Relaxed surfaces of LiZr3TaN6 (Fdd2)

Miller indices refer to the conventional cell with roughly a = 6.3 Å, b = 9.0 Å, c = 19.0 Å. A slab's termination, or an adsorbate's site, needn't be the most stable one. Unless it was free, the lattice is the bulk crystal's, which may come from another functional.

A (010) slab (6 Li, 36 N, 6 Ta and 18 Zr atoms), relaxed in r2SCAN:
66
Lattice="6.3411 0 0 -3.1705 9.5754 0 0 0 26.4946" pbc="T T F"
N 4.437 5.12 7.244
Li 0.173 2.821 7.514
Zr -0.109 9.448 7.502
N 1.857 1.641 7.601
Zr 3.258 3.338 7.577
N 1.437 7.81 7.592
N -1.56 7.879 7.627
N 1.616 4.882 7.711
N 4.731 1.837 7.754
Zr -0.101 6.217 7.756
Ta 3.204 6.608 7.782
N 3.296 0.111 9.534
Ta 4.824 1.751 9.646
Zr 1.607 1.463 9.655
N 3.158 3.085 9.712
N 3.059 6.483 9.698
Zr 1.591 4.731 9.83
N 0.105 6.411 9.834
N 0.096 3.036 9.911
Li -1.583 7.746 9.895
Zr 1.499 8.081 9.861
N 6.192 0.166 9.976
N 1.44 4.942 11.94
N 1.653 7.838 12.014
N 4.886 1.649 12.128
Li 3.197 2.919 12.055
Zr -0.023 3.265 12.087
Zr 3.184 9.53 12.066
Zr 3.133 6.251 12.25
Ta -0.035 6.481 12.239
N -1.631 7.822 12.162
N 1.504 1.687 12.272
N -1.44 4.94 12.282
N 0.145 0.152 14.212
Zr 4.718 1.463 14.245
N -0.081 6.475 14.223
Ta 1.55 1.693 14.256
N -0.045 3.035 14.333
Zr 4.769 4.742 14.429
N 3.3 6.437 14.367
Li 1.611 7.707 14.44
Zr -1.608 8.053 14.407
N 3.238 3.051 14.48
N 3.026 0.154 14.555
N 4.607 4.953 16.519
Li 0.002 2.958 16.599
Zr 3.084 3.293 16.634
N -1.489 7.824 16.583
N 1.69 1.623 16.66
Zr 0.006 9.519 16.665
N 4.644 1.696 16.796
Zr 0.022 6.251 16.84
Ta 3.239 6.539 16.848
N 1.572 7.873 16.783
N 1.711 4.899 16.96
Zr 1.484 1.429 18.739
Ta 4.79 1.821 18.713
N 3.146 6.624 18.74
N 3.202 0.094 18.784
N 3.022 3.023 18.903
N 0.025 3.092 18.868
N 0.271 6.429 18.894
Zr 1.673 8.125 18.917
Zr 1.476 4.66 18.993
Li -1.412 7.608 18.981
N 6.023 0.332 19.25

A (103) slab (10 Li, 60 N, 10 Ta and 30 Zr atoms), relaxed in r2SCAN with the first 22 atoms held:
110
Lattice="8.9688 0 0 0 13.4966 0 0 0 24.4102" pbc="T T F"
Li 2.242 4.348 11.999
Li 0 11.096 11.999
Zr 4.484 2.215 12.114
N 4.532 4.405 12.132
N 8.922 4.482 12.055
Zr 6.727 8.963 12.114
N 2.289 11.23 12.055
N 6.679 11.153 12.132
Zr 2.242 0.027 12.176
N 0.142 0.263 12.215
N 6.81 2.433 12.168
Zr 6.727 4.598 12.247
Zr 0 6.776 12.176
N 2.1 7.011 12.215
N 4.401 9.182 12.168
Zr 4.484 11.347 12.247
N 2.159 2.27 12.333
Ta 0 2.379 12.277
N 0.083 9.018 12.333
Ta 2.242 9.127 12.277
N 4.343 0.069 12.411
N 6.868 6.817 12.411
N 2.293 2.211 7.535
N 8.918 8.959 7.535
Li 0.057 2.08 7.612
Li 2.185 8.829 7.612
N 4.316 0.191 7.72
Zr 4.814 6.684 7.72
N 6.895 6.94 7.72
Zr 6.397 13.432 7.72
N 6.529 1.987 7.793
Zr 4.424 2.375 7.801
Zr 2.158 4.541 7.776
N 0.085 4.823 7.832
N 2.111 6.742 7.812
N 4.682 8.736 7.793
Zr 6.787 9.123 7.801
Zr 0.084 11.29 7.776
N 2.157 11.572 7.832
N 0.131 13.491 7.812
N 4.324 4.534 7.9
N 6.887 11.282 7.9
Ta 2.291 0.166 7.97
Ta 8.92 6.915 7.97
Zr 8.946 4.431 9.848
N 4.489 6.709 9.783
Zr 2.264 11.179 9.848
N 6.722 13.457 9.783
Zr 6.711 2.237 9.865
N 4.561 2.512 9.934
N 2.263 4.682 9.867
Li 6.754 6.649 9.893
N 0.043 6.73 9.917
Zr 4.5 8.985 9.865
N 6.65 9.26 9.934
N 8.948 11.431 9.867
Li 4.457 13.397 9.893
N 2.2 13.479 9.917
Zr 8.924 0.089 9.988
Ta 4.556 4.581 10.042
Zr 2.287 6.837 9.988
Ta 6.655 11.329 10.042
N 8.804 2.299 10.149
N 6.598 4.524 10.086
N 2.407 9.047 10.149
N 4.613 11.273 10.086
Zr 8.851 0.007 14.347
Li 6.722 2.18 14.329
N 4.43 2.254 14.301
Zr 2.36 6.756 14.347
Li 4.489 8.929 14.329
N 6.781 9.003 14.301
N 2.336 0.193 14.407
N 0.045 2.171 14.391
N 8.875 6.941 14.407
N 2.197 8.92 14.391
Zr 2.259 2.335 14.486
N 6.643 4.724 14.514
Zr 8.952 9.083 14.486
N 4.568 11.472 14.514
N 6.662 0.029 14.633
Ta 4.385 0.119 14.575
Zr 4.566 4.451 14.599
N 2.361 4.603 14.64
N 4.549 6.777 14.633
Ta 6.826 6.868 14.575
Zr 6.645 11.199 14.599
N 8.85 11.351 14.64
N 6.705 6.677 16.526
Li 8.963 6.693 16.549
Li 2.248 13.441 16.549
N 4.506 13.426 16.526
N 8.938 0.081 16.554
Zr 0.052 2.244 16.588
N 2.118 2.641 16.6
Zr 6.996 4.487 16.63
Ta 2.164 4.592 16.57
N 2.273 6.83 16.554
Zr 2.19 8.992 16.588
N 0.125 9.389 16.6
Zr 4.215 11.235 16.63
Ta 0.078 11.34 16.57
Zr 6.609 0.181 16.685
N 4.318 4.789 16.691
Zr 4.602 6.929 16.685
N 6.893 11.538 16.691
N 6.974 2.396 16.819
N 4.237 9.145 16.819
N 0.091 4.544 16.881
N 2.151 11.292 16.881
